Relaxed surfaces of CuAu (Pmma)

Miller indices refer to the conventional cell with roughly a = 4.5 Å, b = 2.8 Å, c = 4.6 Å. A slab's termination, or an adsorbate's site, needn't be the most stable one. Unless it was free, the lattice is the bulk crystal's, which may come from another functional.

A (001) slab (6 Au and 6 Cu atoms), relaxed in r2SCAN:
12
Lattice="2.8141 0 0 0 4.5085 0 0 0 26.0662" pbc="T T F"
Au 1.407 3.381 7.155
Cu 0 1.127 7.508
Cu 0 3.381 9.376
Au 1.407 1.127 9.793
Au 1.407 3.381 11.689
Cu 0 1.127 12.128
Cu 0 3.381 13.938
Au 1.407 1.127 14.378
Au 1.407 3.381 16.274
Cu 0 1.127 16.691
Cu 0 3.381 18.558
Au 1.407 1.127 18.912

A (001) slab (6 Au and 6 Cu atoms), relaxed in r2SCAN with the first 4 atoms held:
12
Lattice="2.8141 0 0 0 4.5085 0 0 0 26.1387" pbc="T T F"
Cu 0 3.381 11.693
Au 1.407 1.127 12.118
Au 1.407 3.381 14.021
Cu 0 1.127 14.445
Cu 0 3.381 7.237
Au 1.407 1.127 7.438
Au 1.407 3.381 9.481
Cu 0 1.127 9.825
Cu 0 3.381 16.313
Au 1.407 1.127 16.658
Au 1.407 3.381 18.7
Cu 0 1.127 18.901

A (100) slab (8 Au and 8 Cu atoms), relaxed in r2SCAN with the first 8 atoms held:
16
Lattice="2.8141 0 0 0 4.5832 0 0 0 29.9997" pbc="T T F"
Cu 0 0.915 11.618
Au 1.407 3.243 11.618
Au 1.407 1.34 13.873
Cu 0 3.668 13.873
Cu 0 0.915 16.127
Au 1.407 3.243 16.127
Au 1.407 1.34 18.381
Cu 0 3.668 18.381
Au 1.407 3.083 7.067
Cu 0 0.76 7.181
Cu 0 3.58 9.323
Au 1.407 1.257 9.398
Au 1.407 3.326 20.602
Cu 0 1.004 20.677
Cu 0 3.824 22.819
Au 1.407 1.501 22.932

A (011) slab (14 Au and 14 Cu atoms), relaxed in r2SCAN:
28
Lattice="4.5085 0 0 0 5.3782 0 0 0 29.6046" pbc="T T F"
Au 3.381 3.427 7.201
Cu 3.381 0.762 7.326
Au 1.127 4.965 7.916
Cu 1.127 2.201 7.997
Cu 3.381 4.704 9.512
Au 3.381 1.976 9.581
Cu 1.127 0.795 10.405
Au 1.127 3.546 10.487
Au 3.381 0.423 11.903
Cu 3.381 3.161 11.94
Au 1.127 2.026 12.894
Cu 1.127 4.69 12.883
Cu 3.381 1.665 14.321
Au 3.381 4.319 14.303
Au 1.127 0.548 15.302
Cu 1.127 3.202 15.284
Cu 3.381 0.177 16.721
Au 3.381 2.84 16.711
Cu 1.127 1.706 17.665
Au 1.127 4.444 17.701
Au 3.381 1.321 19.118
Cu 3.381 4.072 19.199
Au 1.127 2.891 20.023
Cu 1.127 0.163 20.093
Cu 3.381 2.666 21.607
Au 3.381 5.28 21.689
Cu 1.127 4.105 22.278
Au 1.127 1.439 22.403
